Relaxed point defects in Bi7Ta3O18 (P1)

Each is one defect in a periodic cell, named by the atoms that it adds and removes. Nearby atoms may have rearranged, and its site needn't be the most stable one. Unless it was free, the lattice is the bulk crystal's, which may come from another functional.

One interstitial Bi atom (Bi29O72Ta12, charge +3), loosely relaxed in r2SCAN:
113
Lattice="-6.6452 -7.6147 0.0371 -6.6654 7.6114 0.032 1.1461 3.792 -16.2097" pbc="T T T"
Bi -8.971 1.867 -15.902
Bi -11.906 3.801 -15.867
Bi -8.947 5.687 -15.894
Bi -2.474 1.745 -15.813
Bi -2.477 5.803 -15.801
O -4.483 -1.663 -15.23
O -4.579 1.554 -15.162
O -4.598 6.014 -15.164
O -4.491 9.233 -15.226
O -7.379 -0.046 -15.132
O -7.424 7.652 -15.146
O -7.93 3.801 -14.995
O -1.306 3.834 -15.035
O -9.1 1.584 -13.621
O -2.488 1.576 -13.584
O -10.795 3.792 -13.632
O -4.178 3.794 -13.606
O -9.103 6.005 -13.634
O -2.499 6.025 -13.583
Ta -4.439 -1.899 -13.1
Bi -7.575 -0.006 -13.053
Ta -11.117 1.864 -13.097
Ta -4.516 1.915 -13.098
Ta -4.524 5.669 -13.102
Bi -7.595 7.606 -13.062
Bi -1.305 3.799 -12.958
O -6.352 9.859 -12.992
O -6.323 -2.274 -12.936
O -4.893 -0.017 -12.908
O -6.394 2.235 -12.9
Bi -8.024 3.787 -12.899
O -6.397 5.347 -12.881
O -4.917 7.602 -12.912
O -3.774 -2.182 -11.362
O -3.877 2.149 -11.322
O -10.477 2.154 -11.33
O -3.874 5.444 -11.323
O -9.446 -0.01 -9.803
O -2.803 -0.008 -9.821
Bi -6.201 -3.763 -9.681
O -7.962 2.31 -9.699
O -1.302 2.284 -9.743
Bi -6.242 3.843 -9.686
O -7.955 -2.299 -9.637
O -7.963 5.32 -9.642
Ta -3.171 -1.895 -9.474
Bi -6.611 -0.025 -9.526
Ta -9.797 1.892 -9.506
Ta -3.141 1.899 -9.523
Ta -3.174 5.715 -9.515
Bi -6.65 7.59 -9.52
O -5.202 -1.647 -9.086
O -10.246 3.791 -9.072
O -3.572 3.802 -9.085
O -11.829 1.568 -8.988
O -5.189 1.594 -9.01
O -5.203 5.991 -9.001
O -6.293 -3.878 -7.583
O -6.32 3.781 -7.586
O -9.718 -1.592 -7.466
O -3.056 -1.594 -7.504
O -6.885 0.073 -7.457
O -9.709 1.584 -7.488
O -3.057 1.589 -7.512
O -6.91 7.686 -7.445
Bi -1.996 3.829 -6.765
Bi -11.91 1.838 -6.686
Bi -5.296 1.894 -6.722
Bi -8.654 3.767 -6.716
Bi -5.175 5.65 -6.583
Bi -5.305 -2.053 -6.427
Bi -8.706 0.016 -6.161
Bi -2.114 -0.014 -6.223
O -4.008 3.841 -5.762
O -10.679 3.814 -5.7
O -4.419 -0.046 -5.556
O -7.731 -2.252 -5.374
O -10.976 -0.048 -5.43
O -1.116 2.279 -5.393
O -7.795 5.341 -5.367
O -7.815 2.255 -5.325
O -5.541 -2.221 -3.879
O -7.11 -0.001 -3.827
O -7.104 7.604 -3.825
O -5.48 -5.36 -3.655
O -5.569 2.189 -3.718
O -5.505 5.315 -3.745
Ta -7.365 -5.655 -3.513
Bi -4.805 0.019 -3.475
Ta -7.382 5.634 -3.515
Ta -7.574 -1.939 -3.376
Ta -7.588 1.92 -3.367
Bi -4.023 3.715 -3.361
Bi -3.994 -3.737 -3.348
Bi -11.075 -0.003 -3.252
O -9.417 -1.545 -3.203
O -2.692 -1.484 -3.196
O -2.702 1.434 -3.196
O -9.443 1.511 -3.177
O -7.775 -3.828 -2.922
O -7.789 3.814 -2.909
Bi -2.241 -0.02 -1.625
O -7.167 -6.128 -1.47
O -7.044 -1.603 -1.516
O -7.148 6.115 -1.498
O -7.167 1.602 -1.448
O -4.493 3.827 -1.054
O -4.466 -3.767 -1.028
O -4.583 0.037 -0.631
O -11.118 -0.009 -0.546
Bi -6.626 -3.853 -0.374
Bi -6.643 3.832 -0.398
Bi -6.646 0 -0.02

One interstitial Bi atom (Bi29O72Ta12, charge +4, atomic moments summing to 0.9 μB), loosely relaxed in r2SCAN:
113
Lattice="-6.6452 -7.6147 0.0371 -6.6654 7.6114 0.032 1.1461 3.792 -16.2097" pbc="T T T"
Bi -8.918 1.892 -15.961
Bi -11.901 3.789 -15.856
Bi -8.909 5.674 -15.946
Bi -2.424 1.662 -15.807
Bi -2.421 5.911 -15.793
O -4.473 -1.668 -15.227
O -7.408 -0.107 -15.163
O -4.542 1.54 -15.168
O -4.556 6.039 -15.166
O -7.423 7.679 -15.162
O -4.485 9.243 -15.227
O -7.804 3.801 -15.054
O -1.385 3.809 -15.068
O -9.07 5.993 -13.652
O -2.463 1.539 -13.587
O -9.064 1.59 -13.648
O -10.743 3.79 -13.641
O -4.139 3.794 -13.591
O -2.473 6.055 -13.587
Ta -4.429 -1.898 -13.131
Bi -7.559 0.014 -13.056
Ta -11.091 1.864 -13.107
Ta -4.488 1.912 -13.107
Ta -4.496 5.672 -13.108
Bi -7.573 7.575 -13.051
O -6.303 -2.295 -12.988
Bi -7.997 3.783 -12.952
Bi -1.298 3.791 -12.984
O -6.322 9.877 -13.008
O -4.883 -0.023 -12.922
O -6.369 2.224 -12.928
O -6.37 5.353 -12.901
O -4.899 7.607 -12.924
O -3.779 -2.175 -11.363
O -10.439 2.139 -11.331
O -3.862 2.132 -11.322
O -3.854 5.471 -11.32
O -9.41 -0.009 -9.767
O -2.781 -0.01 -9.814
Bi -6.233 -3.801 -9.708
O -7.937 -2.299 -9.658
O -7.934 2.284 -9.684
O -1.285 2.274 -9.742
Bi -6.232 3.817 -9.691
O -7.943 5.315 -9.666
Ta -3.134 -1.907 -9.522
Bi -6.633 -0.002 -9.53
Ta -9.789 1.896 -9.501
Ta -3.132 1.895 -9.517
Ta -3.155 5.711 -9.513
Bi -6.628 7.599 -9.508
O -10.211 3.791 -9.065
O -3.548 3.802 -9.088
O -5.188 -1.644 -9.041
O -11.813 1.579 -8.978
O -5.187 1.607 -9.004
O -5.181 5.993 -8.985
O -6.297 -3.859 -7.607
O -6.312 3.79 -7.59
O -3.069 -1.596 -7.514
O -6.888 0.026 -7.461
O -9.7 1.591 -7.46
O -3.059 1.589 -7.509
O -9.705 -1.596 -7.448
O -6.895 7.645 -7.432
Bi -5.226 -1.979 -6.69
Bi -11.875 1.892 -6.651
Bi -5.266 1.934 -6.718
Bi -8.651 3.756 -6.669
Bi -1.991 3.851 -6.703
Bi -5.192 5.68 -6.617
Bi -2.085 -0.003 -6.208
Bi -8.71 0.004 -6.145
O -4.041 3.809 -5.754
O -10.711 3.836 -5.727
O -4.425 -0.05 -5.54
O -10.98 -0.036 -5.434
O -1.163 2.257 -5.369
O -7.797 -2.254 -5.26
O -7.804 2.256 -5.257
O -7.832 5.356 -5.337
O -7.159 7.607 -3.798
O -7.128 -0.007 -3.676
O -5.563 5.292 -3.68
O -5.54 -5.315 -3.648
O -5.601 -2.156 -3.52
Ta -0.759 1.963 -3.518
O -5.603 2.138 -3.521
Ta -7.424 5.637 -3.481
Bi -4.824 -0.01 -3.445
Bi -4.03 -3.701 -3.336
Ta -7.659 -1.934 -3.293
Bi -11.13 -0.007 -3.252
Ta -7.66 1.919 -3.297
Bi -4.039 3.702 -3.34
O -9.517 -1.546 -3.166
O -2.763 -1.464 -3.154
O -2.768 1.433 -3.16
O -9.511 1.509 -3.186
O -7.853 -3.835 -2.883
O -7.859 3.818 -2.881
Bi -2.288 -0.006 -1.572
O -7.192 -6.119 -1.451
O -7.2 6.117 -1.462
O -7.411 -1.631 -1.322
O -7.413 1.623 -1.322
O -4.726 -0.01 -1.123
O -4.412 -3.826 -1.002
O -4.424 3.841 -1.003
O -11.117 -0.01 -0.551
Bi -6.612 -3.868 -0.364
Bi -6.627 3.848 -0.365
Bi -6.675 -0.004 -0.04

One interstitial Bi atom (Bi29O72Ta12, charge +2, atomic moments summing to 0.8 μB), loosely relaxed in r2SCAN:
113
Lattice="-6.6452 -7.6147 0.0371 -6.6654 7.6114 0.032 1.1461 3.792 -16.2097" pbc="T T T"
Bi -8.973 1.862 -15.871
Bi -11.901 3.803 -15.923
Bi -8.951 5.689 -15.86
Bi -2.453 1.713 -15.835
Bi -2.467 5.822 -15.82
O -4.485 -1.663 -15.224
O -4.496 9.242 -15.221
O -7.405 -0.081 -15.121
O -4.671 1.558 -15.137
O -4.665 6.01 -15.143
O -7.413 7.67 -15.12
O -7.933 3.802 -14.964
O -1.342 3.812 -15.031
O -9.108 1.574 -13.61
O -10.801 3.792 -13.624
O -4.202 3.793 -13.597
O -9.115 6.016 -13.615
O -2.504 1.588 -13.511
O -2.513 6.005 -13.537
Ta -4.462 -1.905 -13.101
Ta -11.132 1.873 -13.088
Ta -4.537 1.908 -13.106
Ta -4.542 5.675 -13.095
Bi -7.602 -0.036 -13.035
Bi -1.357 3.791 -12.955
Bi -7.623 7.632 -13.03
O -6.365 9.861 -12.974
O -6.341 -2.282 -12.938
O -4.909 -0.025 -12.889
Bi -8.026 3.784 -12.862
O -4.919 7.608 -12.897
O -6.414 2.237 -12.845
O -6.409 5.337 -12.821
O -3.8 -2.186 -11.353
O -10.481 2.158 -11.323
O -3.921 2.157 -11.299
O -3.902 5.441 -11.301
O -9.451 -0.01 -9.803
O -2.81 -0.008 -9.833
O -1.31 2.289 -9.757
Bi -6.21 -3.779 -9.693
O -7.96 -2.302 -9.654
O -7.961 2.307 -9.691
Bi -6.225 3.847 -9.685
O -7.968 5.311 -9.65
Ta -3.166 -1.896 -9.482
Bi -6.616 -0.019 -9.528
Ta -9.801 1.892 -9.492
Ta -3.152 1.899 -9.53
Ta -3.18 5.715 -9.506
Bi -6.633 7.596 -9.504
O -5.206 -1.645 -9.062
O -10.248 3.793 -9.071
O -3.576 3.802 -9.073
O -11.834 1.578 -8.985
O -5.193 1.589 -8.994
O -5.209 5.99 -8.991
O -6.296 -3.873 -7.596
O -6.31 3.785 -7.584
O -9.712 -1.584 -7.463
O -3.055 -1.589 -7.512
O -6.89 0.054 -7.461
O -9.704 1.579 -7.485
O -3.052 1.589 -7.516
O -6.9 7.679 -7.43
Bi -1.976 3.818 -6.761
Bi -5.281 1.906 -6.708
Bi -8.632 3.776 -6.712
Bi -11.914 1.864 -6.632
Bi -5.286 -2.028 -6.502
Bi -5.193 5.647 -6.534
Bi -8.709 0.007 -6.161
Bi -2.089 -0.005 -6.206
O -3.997 3.817 -5.759
O -10.679 3.824 -5.726
O -4.426 -0.044 -5.577
O -7.716 -2.249 -5.381
O -10.971 -0.036 -5.434
O -1.059 2.269 -5.438
O -7.746 5.349 -5.407
O -7.792 2.261 -5.329
O -5.533 -2.207 -3.851
O -7.036 7.607 -3.929
O -7.089 0.002 -3.808
O -5.477 5.318 -3.82
O -5.454 -5.358 -3.746
O -5.553 2.187 -3.72
Bi -4.784 0.013 -3.497
Ta -0.717 1.927 -3.544
Ta -7.371 5.668 -3.512
Bi -4.007 -3.743 -3.368
Ta -7.562 -1.944 -3.382
Ta -7.576 1.931 -3.366
Bi -4.018 3.721 -3.37
O -2.645 -1.439 -3.267
Bi -11.079 0.003 -3.26
O -2.658 1.412 -3.279
O -9.408 -1.537 -3.239
O -9.427 1.51 -3.195
O -7.755 -3.836 -2.944
O -7.765 3.828 -2.925
O -7.055 6.16 -1.568
O -7.065 -6.16 -1.543
O -7.082 -1.618 -1.498
Bi -2.308 -0.034 -1.546
O -7.165 1.618 -1.44
O -4.494 -3.772 -1.068
O -4.5 3.814 -1.054
O -4.597 0.012 -0.624
O -11.092 -0.006 -0.523
Bi -6.631 -3.83 -0.371
Bi -6.646 3.81 -0.382
Bi -6.65 -0.007 0.001

O in place of one Ta atom (Bi28O73Ta11, charge +1), loosely relaxed in r2SCAN:
112
Lattice="-6.6452 -7.6147 0.0371 -6.6654 7.6114 0.032 1.1461 3.792 -16.2097" pbc="T T T"
Bi -5.515 3.791 -16.104
Bi -5.512 -3.646 -16.04
Bi -9.1 1.926 -16.007
Bi -2.392 1.921 -16.003
Bi -9.043 5.666 -15.974
Bi -2.359 5.671 -15.977
O -4.548 -1.728 -15.256
O -4.49 5.986 -15.266
O -7.355 7.522 -15.283
O -4.492 9.215 -15.264
O -7.387 -0.042 -15.235
O -4.504 1.591 -15.223
O -8.001 3.781 -15.1
O -1.301 3.846 -15.089
O -9.061 1.597 -13.666
O -2.405 1.585 -13.671
O -9.106 6.024 -13.726
O -2.415 5.983 -13.708
O -10.735 3.788 -13.601
O -4.071 3.778 -13.627
Bi -7.565 -0.004 -13.167
Ta -11.106 1.874 -13.196
Ta -4.421 1.88 -13.17
Ta -4.431 5.678 -13.164
Bi -7.552 7.583 -13.201
Ta -4.397 -1.937 -13.098
O -6.342 9.857 -13.086
O -4.847 -0.034 -12.975
O -6.326 2.232 -13.044
Bi -7.962 3.738 -12.988
Bi -1.315 3.794 -12.977
O -6.323 5.306 -13.023
O -4.876 7.59 -12.979
O -6.284 -2.315 -12.942
O -3.678 -2.153 -11.374
O -10.479 2.114 -11.374
O -3.838 2.095 -11.364
O -3.777 5.475 -11.408
O -9.44 -0.002 -9.827
O -2.755 -0.013 -9.802
O -1.299 2.317 -9.769
Bi -6.211 -3.717 -9.658
O -7.947 -2.292 -9.727
O -7.975 2.317 -9.722
Ta -9.808 1.898 -9.561
Bi -6.206 3.887 -9.632
Bi -6.665 -0.033 -9.538
Ta -3.118 1.901 -9.53
O -7.951 5.332 -9.478
Ta -3.183 5.725 -9.488
Bi -6.66 7.552 -9.54
Ta -3.2 -1.876 -9.424
O -5.206 -1.615 -9.193
O -3.606 3.809 -9.151
O -10.266 3.798 -9.088
O -5.201 5.989 -9.15
O -11.835 1.546 -9.005
O -5.168 1.526 -9.031
O -6.316 -3.845 -7.552
O -9.566 -1.571 -7.526
O -3.144 -1.553 -7.461
O -9.725 1.54 -7.514
O -3.04 1.638 -7.534
O -6.29 3.641 -7.538
O -6.871 0.08 -7.436
O -6.859 7.76 -7.438
Bi -5.224 1.747 -6.782
Bi -11.949 1.772 -6.753
Bi -8.587 3.8 -6.71
Bi -1.92 3.806 -6.678
Bi -8.78 -0.016 -6.222
Bi -5.227 -2.024 -6.139
Bi -1.962 -0.136 -6.121
Bi -5.444 5.524 -6.141
O -7.644 5.492 -5.742
O -11.095 -0.054 -5.482
O -3.881 3.722 -5.514
O -10.506 3.93 -5.468
O -4.324 -0.069 -5.363
O -7.642 -2.23 -5.304
O -7.773 2.336 -5.28
O -1.069 2.376 -5.294
O -5.463 5.292 -3.919
O -7.016 7.802 -3.891
O -5.427 -2.162 -3.751
O -7.1 -0.003 -3.658
O -5.608 2.251 -3.585
O -5.464 -5.436 -3.52
Ta -0.86 1.939 -3.395
Ta -7.691 1.985 -3.363
Bi -4.107 3.808 -3.388
Ta -7.487 -1.932 -3.322
Bi -11.412 -0.021 -3.319
Bi -4.719 0.225 -3.252
O -9.564 1.509 -3.257
Bi -3.961 -3.892 -3.244
O -9.418 -2.048 -3.162
O -2.894 1.979 -3.186
O -7.389 -3.783 -2.776
O -2.924 -1.65 -2.731
O -8.11 3.622 -2.604
O -8.25 6.054 -2.572
O -7.345 -6.065 -1.371
O -7.152 -1.563 -1.396
O -7.178 1.568 -1.362
O -4.448 3.858 -1.316
O -7.835 6.032 -1.246
O -4.473 -3.814 -1.088
O -11.312 -0.015 -0.65
O -4.592 -0.002 -0.633
Bi -6.735 3.669 -0.508
Bi -6.67 -3.762 -0.406

O in place of one Ta atom (Bi28O73Ta11, charge +3), loosely relaxed in r2SCAN:
112
Lattice="-6.6452 -7.6147 0.0371 -6.6654 7.6114 0.032 1.1461 3.792 -16.2097" pbc="T T T"
Bi -5.496 3.789 -16.072
Bi -9.122 1.827 -16.048
Bi -2.383 1.956 -16.038
Bi -8.941 5.711 -16.019
Bi -2.327 5.684 -15.986
O -4.476 -1.797 -15.351
O -7.406 0.052 -15.321
O -4.475 1.634 -15.269
O -4.534 6.022 -15.274
O -7.32 7.465 -15.307
O -4.571 9.198 -15.324
O -8.086 3.771 -15.183
O -1.152 3.914 -15.152
O -2.417 5.994 -13.75
O -9.064 6.053 -13.798
O -9.101 1.558 -13.732
O -2.382 1.596 -13.688
O -4.073 3.792 -13.682
O -10.725 3.771 -13.637
Ta -4.357 -1.944 -13.155
Bi -7.531 0.03 -13.218
Ta -11.091 1.879 -13.167
Ta -4.395 1.884 -13.197
Bi -7.536 7.605 -13.182
O -4.82 -0.032 -13.094
O -6.325 2.224 -13.129
Ta -4.421 5.678 -13.145
O -6.339 9.844 -13.093
O -6.25 -2.28 -12.983
Bi -7.955 3.75 -13.048
Bi -1.242 3.819 -13.022
O -6.322 5.296 -13.039
O -4.893 7.588 -13.009
O -3.631 -2.131 -11.438
O -10.488 2.096 -11.379
O -3.861 2.089 -11.382
O -3.786 5.471 -11.403
O -9.44 -0.01 -9.815
O -2.763 -0.012 -9.798
O -1.312 2.309 -9.804
Bi -6.233 -3.732 -9.667
O -7.945 -2.285 -9.709
O -7.972 2.32 -9.749
Bi -6.233 3.884 -9.632
Bi -6.652 -0.049 -9.532
Ta -9.792 1.89 -9.535
Ta -3.127 1.897 -9.547
O -7.945 5.342 -9.496
Ta -3.183 5.722 -9.463
Bi -6.661 7.537 -9.55
Ta -3.211 -1.884 -9.449
O -5.191 -1.629 -9.245
O -10.255 3.799 -9.113
O -3.582 3.801 -9.127
O -5.198 5.988 -9.126
O -11.842 1.548 -9.014
O -5.162 1.543 -9.015
O -6.338 -3.88 -7.558
O -9.581 -1.591 -7.498
O -3.127 -1.569 -7.468
O -9.706 1.549 -7.527
O -3.01 1.626 -7.515
O -6.339 3.655 -7.527
O -6.845 0.005 -7.431
O -6.888 7.788 -7.449
Bi -12.018 1.785 -6.797
Bi -5.201 1.799 -6.775
Bi -8.564 3.843 -6.683
Bi -1.967 3.773 -6.655
Bi -2.027 -0.153 -6.157
Bi -8.745 -0.004 -6.249
Bi -5.421 5.579 -6.157
Bi -5.279 -2.041 -6.024
O -4.042 3.717 -5.66
O -7.607 5.491 -5.693
O -4.352 -0.131 -5.355
O -11.051 -0.008 -5.39
O -7.791 2.309 -5.259
O -0.969 2.349 -5.261
O -10.407 3.986 -5.29
O -7.703 -2.231 -5.224
O -5.278 5.535 -3.868
O -5.438 -2.222 -3.7
O -7.137 0.028 -3.637
O -6.705 7.799 -3.582
O -5.666 2.302 -3.488
Ta -7.624 1.938 -3.394
Ta -0.89 1.879 -3.367
Bi -4.035 3.85 -3.38
O -5.385 -5.391 -3.311
Ta -7.596 -1.882 -3.267
Bi -11.217 -0.024 -3.282
O -2.729 1.376 -3.345
Bi -3.938 -3.862 -3.2
Bi -4.613 0.172 -3.219
O -9.582 1.367 -3.153
O -9.433 -1.529 -2.998
O -7.695 -3.792 -2.786
O -8.471 3.539 -2.714
O -2.971 -1.7 -2.544
O -8.241 5.971 -2.53
O -7.049 -1.573 -1.387
O -7.495 -5.944 -1.271
O -7.229 1.711 -1.282
O -7.695 5.806 -1.275
O -4.68 3.888 -1.189
O -4.365 -3.714 -1.107
O -11.375 -0.094 -1.13
O -4.576 0.036 -0.578
Bi -6.66 -3.754 -0.447
Bi -6.671 3.679 -0.378
Bi -6.662 -7.424 0.022

O in place of one Ta atom (Bi28O73Ta11, charge -1, atomic moments summing to 1.8 μB), loosely relaxed in r2SCAN:
112
Lattice="-6.6452 -7.6147 0.0371 -6.6654 7.6114 0.032 1.1461 3.792 -16.2097" pbc="T T T"
Bi -5.513 3.764 -16.108
Bi -5.504 -3.647 -16.011
Bi -9.128 1.91 -16.035
Bi -2.402 1.865 -16.022
Bi -2.364 5.647 -15.969
Bi -9.038 5.684 -15.967
O -7.398 7.506 -15.277
O -4.496 9.247 -15.251
O -4.525 -1.698 -15.241
O -7.33 -0.054 -15.234
O -4.508 1.539 -15.204
O -4.487 5.921 -15.242
O -7.999 3.788 -15.095
O -1.266 3.876 -15.076
O -9.064 1.578 -13.664
O -9.092 6.012 -13.712
O -2.409 5.986 -13.712
O -2.408 1.576 -13.627
O -10.721 3.786 -13.588
O -4.06 3.758 -13.612
Bi -7.555 -0.008 -13.18
Ta -11.106 1.867 -13.2
Ta -4.428 1.866 -13.167
Ta -4.44 5.664 -13.177
Bi -7.556 7.583 -13.197
Ta -4.39 -1.938 -13.09
O -6.343 9.854 -13.085
O -6.331 2.228 -13.039
Bi -7.982 3.73 -12.994
Bi -1.319 3.792 -12.977
O -6.322 5.286 -12.995
O -4.882 7.581 -12.991
O -6.273 -2.327 -12.917
O -4.851 -0.042 -12.931
O -3.654 -2.156 -11.381
O -10.492 2.11 -11.378
O -3.872 2.1 -11.353
O -3.754 5.473 -11.428
O -9.439 0.006 -9.86
O -2.766 -0.006 -9.8
O -1.312 2.321 -9.79
Bi -6.214 -3.715 -9.667
O -7.951 -2.286 -9.733
O -7.983 2.327 -9.728
Ta -9.816 1.9 -9.56
Bi -6.198 3.895 -9.633
Bi -6.667 -0.01 -9.547
Ta -3.133 1.907 -9.532
O -7.953 5.336 -9.473
Ta -3.185 5.739 -9.503
Bi -6.675 7.564 -9.517
Ta -3.205 -1.868 -9.403
O -5.212 -1.609 -9.236
O -3.616 3.824 -9.177
O -5.207 5.998 -9.195
O -10.281 3.8 -9.121
O -5.177 1.548 -9.033
O -11.845 1.558 -9.014
O -6.316 -3.853 -7.574
O -3.059 1.674 -7.55
O -3.163 -1.592 -7.469
O -9.602 -1.543 -7.55
O -6.9 0.065 -7.473
O -9.739 1.549 -7.536
O -6.262 3.655 -7.545
O -6.845 7.753 -7.422
Bi -5.191 1.799 -6.753
Bi -11.925 1.811 -6.735
Bi -8.616 3.809 -6.745
Bi -1.969 3.803 -6.708
Bi -8.766 -0.032 -6.213
Bi -5.242 -2.019 -6.144
Bi -5.448 5.545 -6.123
Bi -1.893 -0.126 -6.023
O -4.002 3.682 -5.68
O -7.674 5.465 -5.708
O -10.603 3.862 -5.634
O -11.024 -0.035 -5.468
O -7.827 -2.194 -5.301
O -4.268 -0.135 -5.339
O -7.776 2.383 -5.282
O -1.125 2.409 -5.311
O -0.404 0.189 -4.128
O -5.349 5.332 -3.938
O -5.53 -2.264 -3.839
O -7.07 0.01 -3.714
O -5.559 2.21 -3.586
O -5.544 -5.349 -3.429
Ta -0.863 1.875 -3.41
Ta -7.663 1.967 -3.392
Bi -4.011 3.753 -3.386
Bi -3.993 -3.88 -3.295
Ta -7.579 -1.89 -3.33
Bi -11.279 -0.078 -3.294
O -9.514 1.478 -3.255
Bi -4.673 0.201 -3.235
O -2.855 1.612 -3.222
O -9.426 -1.527 -3.055
O -7.799 -3.768 -2.833
O -7.902 3.634 -2.594
O -2.85 -1.554 -2.464
O -8.177 6.212 -2.406
O -7.31 -6.121 -1.394
O -7.012 -1.608 -1.428
O -7.175 1.515 -1.351
O -4.544 3.89 -1.251
O -7.663 5.994 -1.128
O -4.44 -3.752 -1.027
O -11.297 -0.035 -0.638
O -4.58 -0.012 -0.572
Bi -6.745 3.642 -0.581
Bi -6.655 -3.77 -0.452

O in place of one Ta atom (Bi28O73Ta11, charge -3), loosely relaxed in r2SCAN:
112
Lattice="-6.6452 -7.6147 0.0371 -6.6654 7.6114 0.032 1.1461 3.792 -16.2097" pbc="T T T"
Bi -9.175 1.891 -16.069
Bi -2.368 1.901 -16.14
Bi -5.533 3.771 -16.134
Bi -5.546 -3.704 -16.026
Bi -2.421 5.692 -15.955
Bi -9.048 5.681 -15.941
O -7.444 7.533 -15.262
O -4.494 -1.643 -15.206
O -7.329 -0.043 -15.218
O -4.502 1.526 -15.193
O -4.519 5.903 -15.215
O -4.537 9.277 -15.242
O -7.989 3.825 -15.077
O -1.29 3.893 -15.087
O -9.092 1.572 -13.657
O -9.078 6.004 -13.68
O -2.429 6.016 -13.712
O -2.413 1.602 -13.553
O -10.717 3.792 -13.569
O -4.065 3.765 -13.598
Bi -7.567 0.017 -13.168
Ta -11.115 1.88 -13.185
Ta -4.427 1.871 -13.186
Ta -4.46 5.675 -13.168
Bi -7.586 7.619 -13.183
Ta -4.409 -1.929 -13.1
O -6.344 2.229 -13.052
O -6.355 9.872 -13.079
Bi -7.994 3.75 -12.987
Bi -1.356 3.791 -12.988
O -4.891 7.591 -12.979
O -6.282 -2.322 -12.916
O -4.854 -0.032 -12.904
O -6.324 5.278 -12.942
O -3.658 -2.156 -11.392
O -10.517 2.109 -11.364
O -3.734 5.474 -11.434
O -3.914 2.114 -11.344
O -9.444 0.006 -9.88
O -2.777 -0.006 -9.826
O -1.326 2.317 -9.828
Bi -6.206 -3.726 -9.683
O -7.951 -2.293 -9.741
O -7.991 2.328 -9.744
Bi -6.66 -0.008 -9.558
Bi -6.189 3.89 -9.648
Ta -9.818 1.893 -9.541
Ta -3.147 1.903 -9.549
O -7.957 5.328 -9.486
Ta -3.177 5.739 -9.502
Bi -6.676 7.576 -9.512
Ta -3.204 -1.872 -9.418
O -5.218 -1.615 -9.269
O -3.622 3.827 -9.185
O -5.207 6.002 -9.223
O -10.294 3.796 -9.144
O -11.852 1.556 -9.013
O -5.182 1.554 -9.038
O -6.313 -3.877 -7.599
O -9.612 -1.526 -7.563
O -3.053 1.669 -7.568
O -6.26 3.661 -7.568
O -3.179 -1.609 -7.495
O -6.9 0.037 -7.498
O -9.741 1.545 -7.545
O -6.851 7.766 -7.423
Bi -8.593 3.809 -6.757
Bi -11.949 1.831 -6.694
Bi -5.169 1.836 -6.733
Bi -1.981 3.791 -6.708
Bi -5.221 -2.012 -6.165
Bi -8.742 -0.027 -6.206
Bi -5.423 5.552 -6.077
Bi -1.847 -0.113 -5.955
O -4.045 3.667 -5.768
O -10.597 3.849 -5.682
O -7.679 5.451 -5.694
O -10.962 -0.046 -5.462
O -1.075 2.394 -5.358
O -7.923 -2.201 -5.273
O -4.23 -0.178 -5.336
O -7.715 2.372 -5.31
O -6.938 7.813 -4.203
O -5.517 -2.292 -3.884
O -5.29 5.363 -3.93
O -7.076 -0.021 -3.766
O -5.522 2.193 -3.553
O -5.484 -5.366 -3.466
Ta -0.827 1.837 -3.408
Ta -7.591 1.943 -3.407
Bi -3.962 3.775 -3.364
Bi -3.932 -3.866 -3.311
Ta -7.561 -1.899 -3.321
Bi -11.236 -0.038 -3.289
O -2.729 1.393 -3.313
O -9.456 1.465 -3.306
Bi -4.588 0.129 -3.209
O -7.748 -3.817 -2.875
O -9.365 -1.521 -2.917
O -7.871 3.626 -2.639
O -1.58 -1.24 -2.371
O -2.979 -1.586 -2.294
O -6.911 -1.634 -1.451
O -7.226 -6.136 -1.424
O -7.201 1.483 -1.37
O -4.56 3.939 -1.155
O -4.432 -3.734 -1.053
O -7.628 6 -1.067
O -11.315 -0.038 -0.617
O -4.597 0.02 -0.561
Bi -6.789 3.703 -0.636
Bi -6.615 -3.782 -0.435
